Relaxed structures from a DFT study of a neutral N atom on C's site in H-covered 4H-SiC(0001)

They can include metastable forms and reference structures, such as a clean host or a free molecule. Learned potentials proposed many of the starting structures, and made any amorphous part.

A slab (C59H24NSi60), relaxed in r2SCAN+rVV10 with the first 36 atoms held:
144
Lattice="10.6518 0 0 -5.3259 9.2247 0 0 0 25" pbc="T T F"
H 3.551 0 6
H 8.877 0 6
H 0.888 1.538 6
H 6.213 1.538 6
H -1.775 3.075 6
H 3.551 3.075 6
H 0.888 4.612 6
H 6.213 4.612 6
H -1.775 6.15 6
H 3.551 6.15 6
H -4.438 7.687 6
H 0.888 7.687 6
C 3.551 0 7.08
C 8.877 0 7.08
C 0.888 1.538 7.08
C 6.213 1.538 7.08
C -1.775 3.075 7.08
C 3.551 3.075 7.08
C 0.888 4.612 7.08
C 6.213 4.612 7.08
C -1.775 6.15 7.08
C 3.551 6.15 7.08
C -4.438 7.687 7.08
C 0.888 7.687 7.08
Si 1.775 0 7.707
Si 7.101 0 7.707
Si -0.888 1.538 7.707
Si 4.438 1.538 7.707
Si 1.775 3.075 7.707
Si 7.101 3.075 7.707
Si -0.888 4.612 7.707
Si 4.438 4.612 7.707
Si -3.551 6.15 7.707
Si 1.775 6.15 7.707
Si -0.888 7.687 7.707
Si 4.438 7.687 7.707
C 1.775 0 9.595
C 7.101 0 9.596
C -0.888 1.537 9.595
C 4.438 1.537 9.597
C 1.775 3.075 9.595
C 7.101 3.075 9.595
C -0.888 4.612 9.597
C 4.438 4.612 9.595
C -3.551 6.149 9.596
C 1.775 6.15 9.595
C -0.888 7.687 9.595
C 4.438 7.687 9.597
Si 8.876 0.001 10.225
Si 0.887 1.537 10.218
Si 6.215 1.538 10.226
Si 3.55 3.076 10.225
Si 8.875 3.074 10.224
Si 0.889 4.613 10.225
Si 6.213 4.612 10.221
Si 3.55 6.149 10.225
Si -1.776 6.151 10.226
Si -4.437 7.687 10.225
Si 0.887 7.687 10.221
Si -1.776 9.223 10.224
C 3.551 0 12.109
C 8.876 0.001 12.111
C 0.888 1.538 12.104
C 6.214 1.538 12.11
C -1.775 3.075 12.11
C 3.551 3.076 12.111
C 0.889 4.613 12.111
C 6.214 4.613 12.106
C -1.775 6.15 12.11
C 3.551 6.151 12.11
C -4.437 7.688 12.111
C 0.888 7.687 12.106
Si 0 0.001 12.737
Si 5.327 0 12.743
Si 2.664 1.538 12.736
Si 7.988 1.538 12.742
Si 0 3.076 12.737
Si 5.327 3.077 12.743
Si -2.664 4.613 12.743
Si 2.664 4.614 12.742
Si 5.326 6.149 12.743
Si 0.001 6.152 12.743
Si -2.662 7.687 12.742
Si 2.662 7.688 12.743
C 0.005 0.009 14.639
C 5.328 0.001 14.634
C 2.66 1.54 14.636
C 7.99 1.541 14.636
C 0.003 3.074 14.636
C 5.329 3.08 14.635
C -2.664 4.615 14.635
C 2.665 4.616 14.636
C 0.003 6.155 14.635
C 5.328 6.151 14.635
C -2.661 7.691 14.635
C 2.662 7.69 14.635
Si 0.89 1.543 15.203
Si 3.557 0.005 15.255
Si 6.21 1.539 15.263
Si -1.774 3.083 15.256
Si 3.555 3.075 15.256
Si 0.885 4.617 15.256
Si 6.215 4.616 15.264
Si -1.773 6.147 15.264
Si 3.555 6.158 15.264
Si 0.889 7.691 15.264
Si 6.211 7.685 15.256
Si 3.55 9.222 15.258
C 3.535 0.013 17.144
C 8.895 0.008 17.144
N 0.89 1.537 17.078
C 6.218 1.539 17.149
C -1.757 3.067 17.146
C 3.539 3.065 17.142
C 0.884 4.597 17.143
C -1.776 6.155 17.149
C -4.44 7.707 17.143
C 6.213 4.613 17.155
C 3.548 6.146 17.151
C 0.887 7.688 17.155
Si 9.763 1.534 17.741
Si 1.78 3.083 17.731
Si -3.551 9.219 17.742
Si 7.109 0.009 17.769
Si 4.444 1.54 17.752
Si 7.108 3.067 17.774
Si -0.889 4.619 17.753
Si 4.428 4.606 17.775
Si 1.775 6.138 17.775
Si -3.547 6.162 17.769
Si -0.899 7.69 17.773
Si 4.437 7.685 17.751
H 1.673 0.173 19.211
H -0.667 1.533 19.207
H 4.428 1.533 19.245
H 1.671 2.889 19.198
H -0.885 4.604 19.246
H 4.442 7.687 19.245
H 7.115 3.072 19.265
H 4.428 4.589 19.265
H 1.762 6.129 19.266
H 7.091 6.163 19.26
H -0.9 7.7 19.264
H 1.789 9.22 19.26

A slab (C59H24NSi60), relaxed in r2SCAN+rVV10 with the first 36 atoms held:
144
Lattice="10.6518 0 0 -5.3259 9.2247 0 0 0 25" pbc="T T F"
H 3.551 0 6
H 8.877 0 6
H 0.888 1.538 6
H 6.213 1.538 6
H -1.775 3.075 6
H 3.551 3.075 6
H 0.888 4.612 6
H 6.213 4.612 6
H -1.775 6.15 6
H 3.551 6.15 6
H -4.438 7.687 6
H 0.888 7.687 6
C 3.551 0 7.08
C 8.877 0 7.08
C 0.888 1.538 7.08
C 6.213 1.538 7.08
C -1.775 3.075 7.08
C 3.551 3.075 7.08
C 0.888 4.612 7.08
C 6.213 4.612 7.08
C -1.775 6.15 7.08
C 3.551 6.15 7.08
C -4.438 7.687 7.08
C 0.888 7.687 7.08
Si 1.775 0 7.707
Si 7.101 0 7.707
Si -0.888 1.538 7.707
Si 4.438 1.538 7.707
Si 1.775 3.075 7.707
Si 7.101 3.075 7.707
Si -0.888 4.612 7.707
Si 4.438 4.612 7.707
Si -3.551 6.15 7.707
Si 1.775 6.15 7.707
Si -0.888 7.687 7.707
Si 4.438 7.687 7.707
C 7.102 0 9.593
C -0.885 1.536 9.6
C 4.439 1.538 9.596
C 1.775 3.076 9.596
C 7.102 3.073 9.595
C -0.887 4.613 9.593
C 4.436 4.609 9.601
C 1.774 6.15 9.595
C 7.1 6.149 9.593
C -0.89 7.689 9.6
C 4.438 7.686 9.593
C -3.551 9.223 9.598
Si 3.55 0.007 10.225
Si 0.894 1.54 10.225
Si 6.215 1.535 10.217
Si -1.773 3.079 10.224
Si 3.546 3.067 10.223
Si 0.885 4.613 10.218
Si 6.217 4.613 10.224
Si -1.778 6.146 10.221
Si 3.55 6.153 10.224
Si 0.891 7.691 10.224
Si 6.211 7.683 10.217
Si 3.55 9.22 10.221
C 3.549 0.006 12.125
C 8.88 0.001 12.106
C 0.894 1.539 12.125
C 6.218 1.539 12.103
C -1.772 3.077 12.107
C 3.549 3.071 12.125
C 0.888 4.617 12.102
C 6.214 4.612 12.108
C 3.55 6.15 12.107
C -1.775 6.153 12.106
C -4.438 7.686 12.102
C 0.888 7.69 12.108
Si 5.333 0.002 12.73
Si 2.663 1.537 12.704
Si 7.996 1.542 12.739
Si -0.001 3.082 12.731
Si 5.336 3.078 12.735
Si -2.662 4.613 12.732
Si 2.661 4.622 12.735
Si 5.325 6.147 12.734
Si 0.001 6.158 12.739
Si -2.665 7.687 12.736
Si 2.664 7.688 12.733
Si -5.325 9.222 12.736
C 0.022 0.008 14.624
C 5.32 0.023 14.624
N 2.669 1.546 14.617
C 7.995 1.544 14.629
C 0.024 3.081 14.624
C 5.321 3.067 14.625
C -2.657 4.621 14.628
C 2.66 4.603 14.625
C 0.004 6.158 14.629
C 5.33 6.156 14.628
C -2.666 7.709 14.625
C 2.668 7.696 14.628
Si 8.885 0.011 15.26
Si 0.867 1.542 15.254
Si 6.226 1.546 15.262
Si -1.768 3.077 15.259
Si 3.569 3.106 15.254
Si 0.89 4.626 15.262
Si 6.213 4.616 15.26
Si -1.769 6.162 15.26
Si 3.555 6.151 15.259
Si -4.436 7.689 15.261
Si 0.887 7.694 15.259
Si -1.76 9.207 15.255
C 3.546 0.02 17.115
C 8.883 0.002 17.143
C 0.909 1.543 17.114
C 6.218 1.542 17.145
C -1.768 3.082 17.14
C 3.544 3.063 17.116
C 0.89 4.618 17.145
C 6.217 4.614 17.141
C -1.776 6.156 17.143
C 3.551 6.153 17.141
C -4.436 7.69 17.145
C 0.891 7.697 17.141
Si 1.779 0.006 17.749
Si -0.876 1.543 17.736
Si 4.438 4.61 17.735
Si -0.887 7.699 17.737
Si 7.107 0.002 17.767
Si 4.441 1.539 17.756
Si 1.777 3.077 17.756
Si 7.109 3.081 17.76
Si -0.888 4.618 17.767
Si -3.55 6.149 17.767
Si 1.778 6.159 17.76
Si 4.438 7.686 17.767
H 1.786 0.017 19.239
H -0.835 1.536 19.228
H 4.418 1.536 19.245
H 1.785 3.056 19.245
H 4.411 4.564 19.226
H -0.913 7.731 19.228
H 7.104 0.002 19.257
H 7.107 3.073 19.251
H -0.887 4.615 19.257
H 7.096 6.148 19.257
H 1.772 6.153 19.251
H 4.439 7.681 19.257

A slab (C59H24NSi60), relaxed in r2SCAN+rVV10 with the first 36 atoms held:
144
Lattice="10.6518 0 0 -5.3259 9.2247 0 0 0 25" pbc="T T F"
H 3.551 0 6
H 8.877 0 6
H 0.888 1.538 6
H 6.213 1.538 6
H -1.775 3.075 6
H 3.551 3.075 6
H 0.888 4.612 6
H 6.213 4.612 6
H -1.775 6.15 6
H 3.551 6.15 6
H -4.438 7.687 6
H 0.888 7.687 6
C 3.551 0 7.08
C 8.877 0 7.08
C 0.888 1.538 7.08
C 6.213 1.538 7.08
C -1.775 3.075 7.08
C 3.551 3.075 7.08
C 0.888 4.612 7.08
C 6.213 4.612 7.08
C -1.775 6.15 7.08
C 3.551 6.15 7.08
C -4.438 7.687 7.08
C 0.888 7.687 7.08
Si 1.775 0 7.707
Si 7.101 0 7.707
Si -0.888 1.538 7.707
Si 4.438 1.538 7.707
Si 1.775 3.075 7.707
Si 7.101 3.075 7.707
Si -0.888 4.612 7.707
Si 4.438 4.612 7.707
Si -3.551 6.15 7.707
Si 1.775 6.15 7.707
Si -0.888 7.687 7.707
Si 4.438 7.687 7.707
C 1.772 0.006 9.604
C -0.881 1.538 9.604
C 4.437 1.536 9.595
C 1.77 3.066 9.607
C 7.102 3.075 9.593
C -0.888 4.611 9.595
C 4.439 4.611 9.592
C 1.774 6.15 9.592
C 7.099 6.149 9.594
C -0.888 7.688 9.593
C 4.438 7.687 9.596
C 1.775 9.223 9.594
Si 8.873 0.002 10.222
Si 0.885 1.534 10.196
Si 6.219 1.539 10.224
Si 3.554 3.08 10.222
Si 8.872 3.073 10.221
Si 0.891 4.618 10.222
Si 6.212 4.61 10.221
Si 3.547 6.144 10.223
Si -1.777 6.155 10.224
Si -4.435 7.685 10.222
Si 0.887 7.685 10.221
Si -1.775 9.22 10.221
C 3.535 0.008 12.102
C 8.886 0.011 12.101
N 0.889 1.539 12.096
C 6.211 1.537 12.103
C -1.761 3.065 12.102
C 3.537 3.071 12.101
C 0.891 4.599 12.101
C 6.214 4.614 12.105
C -1.774 6.148 12.103
C 3.553 6.154 12.104
C -4.434 7.701 12.101
C 0.888 7.688 12.105
Si 5.323 0.01 12.741
Si 2.693 1.545 12.748
Si 7.984 1.537 12.727
Si -0.009 3.105 12.748
Si 5.321 3.069 12.736
Si -2.653 4.615 12.741
Si 2.665 4.617 12.726
Si -0.003 6.143 12.736
Si 5.326 6.161 12.741
Si -2.661 7.683 12.727
Si 2.673 7.693 12.741
Si 5.31 9.197 12.738
C 0.01 0.017 14.611
C 5.327 0.005 14.628
C 2.655 1.543 14.617
C 7.99 1.543 14.619
C 0.009 3.071 14.617
C 5.327 3.081 14.625
C -2.659 4.615 14.628
C 2.667 4.62 14.619
C 0.005 6.154 14.625
C 5.331 6.157 14.628
C -2.658 7.691 14.619
C 2.667 7.695 14.628
Si 8.877 0.008 15.249
Si 3.554 3.084 15.25
Si 0.894 4.62 15.25
Si -4.432 7.692 15.249
Si 3.553 0.001 15.252
Si 0.891 1.543 15.264
Si 6.214 1.543 15.252
Si -1.776 3.078 15.252
Si 6.216 4.618 15.255
Si -1.771 6.153 15.252
Si 3.555 6.157 15.253
Si 0.891 7.692 15.255
C 3.551 0.005 17.135
C 8.882 0.006 17.132
C 0.89 1.542 17.144
C 6.217 1.542 17.137
C -1.771 3.077 17.135
C 3.551 3.078 17.133
C 0.89 4.615 17.133
C 6.216 4.617 17.141
C -1.773 6.155 17.137
C 3.552 6.153 17.139
C -4.436 7.695 17.132
C 0.89 7.692 17.141
Si 1.778 0.002 17.759
Si 7.106 0.005 17.754
Si -0.887 1.541 17.759
Si 4.441 1.542 17.751
Si 1.779 3.081 17.757
Si 7.105 3.078 17.757
Si -0.885 4.617 17.751
Si 4.439 4.615 17.757
Si -3.548 6.156 17.754
Si 1.777 6.152 17.757
Si -0.886 7.692 17.757
Si 4.441 7.692 17.751
H 1.778 0 19.25
H 7.113 0.006 19.245
H -0.889 1.539 19.25
H 4.438 1.542 19.242
H 1.78 3.083 19.248
H 7.109 3.077 19.248
H -0.883 4.614 19.242
H 4.437 4.608 19.248
H 1.772 6.146 19.247
H -3.551 6.163 19.245
H -0.89 7.695 19.248
H 4.443 7.695 19.242
